Relaxed point defects in Na2Sn3O7 (Pnma)

Each is one defect in a periodic cell, named by the atoms that it adds and removes. Nearby atoms may have rearranged, and its site needn't be the most stable one. Unless it was free, the lattice is the bulk crystal's, which may come from another functional.

One Na vacancy (Na47O168Sn72, charge -1), relaxed in r2SCAN:
287
Lattice="0 9.3697 -11.8866 0 -9.3697 -11.8866 -16.4666 0 0" pbc="T T T"
O -4.044 -0.777 -22.603
Sn -7.865 -0.778 -22.415
Na -15.338 0.792 -22.428
O -6.496 0.783 -22.271
Sn -1.928 -0.776 -22.027
O -13.374 -0.783 -21.552
Sn -4.691 0.786 -21.28
O -0.122 -0.781 -21.13
O -10.912 0.775 -20.882
O -2.682 -2.336 -20.747
O -2.685 0.786 -20.748
O -8.328 -0.785 -20.503
O -8.329 2.337 -20.504
Sn -12.917 -2.357 -20.332
Sn -12.921 0.776 -20.3
O -5.141 -0.775 -20.052
O -5.14 2.348 -20.051
Sn -10.146 -0.787 -19.618
Sn -10.147 2.338 -19.62
O -14.741 -2.334 -19.374
O -14.769 0.78 -19.416
Sn -16.11 -0.781 -19.22
Sn -16.11 2.341 -19.219
Na -7.156 -2.352 -19.14
O -12.24 -0.799 -19.054
Na -7.16 0.769 -19.137
O -12.241 2.351 -19.052
Na -3.107 -3.886 -18.59
Na -3.109 -0.765 -18.589
Na -3.113 2.351 -18.59
O -0.874 -2.347 -18.532
O -0.873 0.78 -18.527
O -0.873 3.908 -18.532
O -9.649 -2.346 -18.402
O -9.643 0.777 -18.405
O -9.649 3.897 -18.404
O -6.809 -3.9 -17.3
O -6.806 -0.779 -17.298
O -6.804 2.339 -17.299
Na -13.313 -5.042 -17.089
O -15.607 -3.916 -17.125
Na -13.279 -1.397 -17.058
O -15.61 -0.793 -17.134
O -15.61 2.353 -17.133
Na -13.274 2.956 -17.056
O -4.193 -5.463 -16.663
O -4.188 -2.339 -16.661
O -4.185 0.782 -16.662
O -4.187 3.902 -16.663
Na -9.35 -3.89 -16.53
Na -9.377 -0.765 -16.513
Na -9.369 2.322 -16.526
Na -9.343 5.448 -16.542
Sn -0.362 -5.469 -16.439
Sn -0.352 -2.347 -16.441
Sn -0.331 0.78 -16.443
Sn -0.352 3.908 -16.44
O -1.729 -3.903 -16.299
O -1.718 -0.778 -16.296
O -1.716 2.339 -16.294
O -1.729 5.465 -16.3
Sn -6.314 -5.464 -16.092
Sn -6.312 -2.34 -16.087
Sn -6.307 0.78 -16.086
Sn -6.311 3.9 -16.088
O -11.336 -5.443 -15.607
O -11.327 -2.308 -15.583
O -11.327 3.867 -15.582
O -11.24 0.782 -15.521
Sn -3.548 -3.901 -15.341
Sn -3.539 -0.779 -15.341
Sn -3.539 2.342 -15.341
Sn -3.547 5.466 -15.343
O -8.13 -5.461 -15.202
O -8.129 -2.336 -15.193
O -8.12 0.778 -15.186
O -8.127 3.895 -15.193
O -13.797 -3.907 -14.866
O -13.795 5.469 -14.866
O -5.563 -7.027 -14.819
O -5.558 -3.903 -14.818
O -13.781 -0.783 -14.836
O -5.551 -0.781 -14.815
O -13.78 2.345 -14.836
O -5.55 2.342 -14.816
O -5.557 5.463 -14.818
O -16.365 -5.468 -14.524
O -16.357 -2.345 -14.526
O -16.353 0.778 -14.526
O -16.356 3.901 -14.526
O -16.364 7.025 -14.525
Sn -11.792 -7.021 -14.39
Sn -11.785 -3.886 -14.373
Sn -11.784 5.448 -14.376
Sn -11.77 -0.769 -14.325
Sn -11.769 2.33 -14.323
O -3.109 -5.463 -14.105
O -3.101 -2.341 -14.104
O -3.101 0.781 -14.103
O -3.1 3.906 -14.107
O -3.108 7.028 -14.107
Sn -14.549 -5.469 -13.621
Sn -14.548 -2.346 -13.613
Sn -14.547 0.781 -13.613
Sn -14.547 3.906 -13.612
Sn -14.548 7.029 -13.622
O -9.961 -7.023 -13.439
O -9.955 -3.897 -13.423
O -9.946 -0.786 -13.374
O -9.947 2.347 -13.371
O -9.955 5.459 -13.422
Sn -8.598 -5.464 -13.29
Sn -8.584 -2.343 -13.277
Sn -8.588 0.781 -13.275
Sn -8.584 3.904 -13.279
Sn -8.597 7.026 -13.289
Na -1.09 -7.035 -13.193
Na -1.091 -3.91 -13.193
Na -1.08 -0.788 -13.192
Na -1.078 2.332 -13.192
Na -1.089 5.457 -13.193
O -12.415 -5.464 -13.05
O -12.413 -2.347 -13.02
O -12.421 0.78 -12.999
O -12.414 3.91 -13.021
O -12.415 7.025 -13.05
Na -5.102 -8.576 -12.643
O -7.363 -7.028 -12.612
Na -5.088 -5.446 -12.637
O -7.354 -3.907 -12.604
Na -5.079 -2.321 -12.634
O -7.345 -0.78 -12.597
Na -5.099 0.795 -12.648
O -7.345 2.343 -12.598
Na -5.079 3.915 -12.639
O -7.353 5.469 -12.604
Na -5.088 7.039 -12.637
O -7.362 8.591 -12.611
O -15.052 -7.029 -12.407
O -15.057 -3.908 -12.407
O -15.064 -0.783 -12.405
O -15.064 2.343 -12.404
O -15.056 5.469 -12.408
O -15.052 8.589 -12.408
O -1.443 -8.584 -11.353
O -1.433 -5.46 -11.348
O -1.422 -2.339 -11.341
O -1.419 0.785 -11.339
O -1.421 3.908 -11.34
O -1.432 7.029 -11.349
O -9.1 -8.588 -11.206
O -9.094 -5.466 -11.204
O -9.083 -2.345 -11.193
O -9.08 0.781 -11.188
O -9.082 3.909 -11.193
O -9.093 7.029 -11.203
Na -11.405 -7.049 -11.138
Na -11.388 -3.921 -11.148
Na -11.368 -0.794 -11.123
Na -11.359 2.335 -11.117
Na -11.388 5.454 -11.148
Na -11.404 8.576 -11.137
O -4.044 -7.022 -10.716
O -4.037 -3.899 -10.715
O -4.032 -0.778 -10.715
O -4.031 2.347 -10.714
O -4.036 5.47 -10.715
Na -15.366 -5.457 -10.562
Na -15.367 -2.333 -10.56
Na -15.356 0.792 -10.56
Na -15.365 3.917 -10.561
Na -15.361 7.04 -10.563
Sn -7.865 -7.027 -10.53
Sn -7.86 -3.907 -10.519
Sn -7.856 -0.781 -10.513
Sn -7.854 2.345 -10.515
Sn -7.86 5.471 -10.518
O -6.493 -5.468 -10.382
O -6.49 -2.344 -10.373
O -6.488 0.782 -10.37
O -6.489 3.908 -10.374
O -6.493 7.032 -10.381
Sn -1.929 -7.023 -10.14
Sn -1.92 -3.901 -10.132
Sn -1.913 -0.777 -10.13
Sn -1.912 2.348 -10.128
Sn -1.919 5.472 -10.132
O -13.374 -7.037 -9.667
O -13.38 -3.906 -9.682
O -13.378 -0.784 -9.684
O -13.376 2.334 -9.684
O -13.378 5.455 -9.682
Sn -4.688 -5.461 -9.394
Sn -4.682 -2.338 -9.393
Sn -4.678 0.786 -9.396
Sn -4.681 3.909 -9.394
Sn -4.688 7.032 -9.392
O -0.123 -7.018 -9.243
O -0.109 -3.901 -9.234
O -0.103 -0.779 -9.231
O -0.102 2.348 -9.229
O -0.108 5.472 -9.234
O -10.908 -5.463 -9.005
O -10.905 -2.339 -9.004
O -10.903 0.776 -9.002
O -10.904 3.891 -9.003
O -10.907 7.014 -9.004
O -2.683 -5.461 -8.86
O -2.677 -2.339 -8.858
O -2.674 0.785 -8.858
O -2.676 3.911 -8.858
O -8.328 -3.911 -8.608
O -8.328 -0.787 -8.604
O -8.327 2.338 -8.605
O -8.328 5.463 -8.608
Sn -12.915 -2.342 -8.454
Sn -12.914 0.775 -8.453
Sn -12.915 3.892 -8.451
Sn -12.918 -5.464 -8.446
O -5.138 -3.899 -8.165
O -5.132 -0.775 -8.165
O -5.131 2.347 -8.164
O -5.137 5.47 -8.164
Sn -10.151 -3.908 -7.73
Sn -10.151 -0.786 -7.722
Sn -10.149 2.336 -7.722
Sn -10.151 5.459 -7.728
O -14.743 -5.477 -7.489
O -14.731 -2.349 -7.476
O -14.73 0.78 -7.474
O -14.731 3.908 -7.473
Na -7.153 -5.479 -7.255
Sn -16.096 -3.908 -7.323
Na -7.142 -2.357 -7.264
Sn -16.093 -0.782 -7.318
Na -7.138 0.769 -7.267
Sn -16.093 2.343 -7.316
Na -7.143 3.895 -7.263
Sn -16.096 5.468 -7.322
O -12.252 -3.895 -7.162
O -12.256 -0.781 -7.153
O -12.255 2.33 -7.154
O -12.252 5.447 -7.158
Na -3.108 -3.9 -6.709
Na -3.11 -0.773 -6.707
Na -3.111 2.357 -6.704
O -0.869 -2.341 -6.647
O -0.87 0.781 -6.646
O -0.87 3.904 -6.646
O -9.65 -2.35 -6.513
O -9.649 0.775 -6.51
O -9.65 3.899 -6.512
O -6.812 -3.909 -5.413
O -6.811 -0.784 -5.417
O -6.81 2.344 -5.418
O -15.609 -3.893 -5.239
Na -13.313 -2.776 -5.207
O -15.608 -0.776 -5.236
Na -13.316 0.768 -5.202
O -15.61 2.336 -5.235
O -4.194 -2.343 -4.778
O -4.195 0.782 -4.778
Na -9.339 -0.791 -4.655
Sn -0.361 -2.339 -4.553
Sn -0.366 0.78 -4.551
Na -9.348 2.348 -4.647
O -1.735 -0.782 -4.413
O -1.735 2.342 -4.411
Sn -6.313 -2.345 -4.205
Sn -6.315 0.78 -4.208
O -11.336 -2.364 -3.722
O -11.336 0.78 -3.728
Sn -3.554 -0.78 -3.455
Sn -3.554 2.344 -3.453
O -8.131 -2.35 -3.316
O -8.132 0.78 -3.319
O -13.801 -0.778 -2.995
O -13.802 2.339 -2.993
O -5.563 -0.782 -2.932
O -16.366 0.779 -2.636
Sn -11.79 -0.787 -2.503
O -3.113 0.782 -2.219
Sn -14.547 0.78 -1.734
O -9.96 -0.785 -1.55
Sn -8.604 0.781 -1.408
Na -1.089 -0.787 -1.306
O -12.416 0.78 -1.167
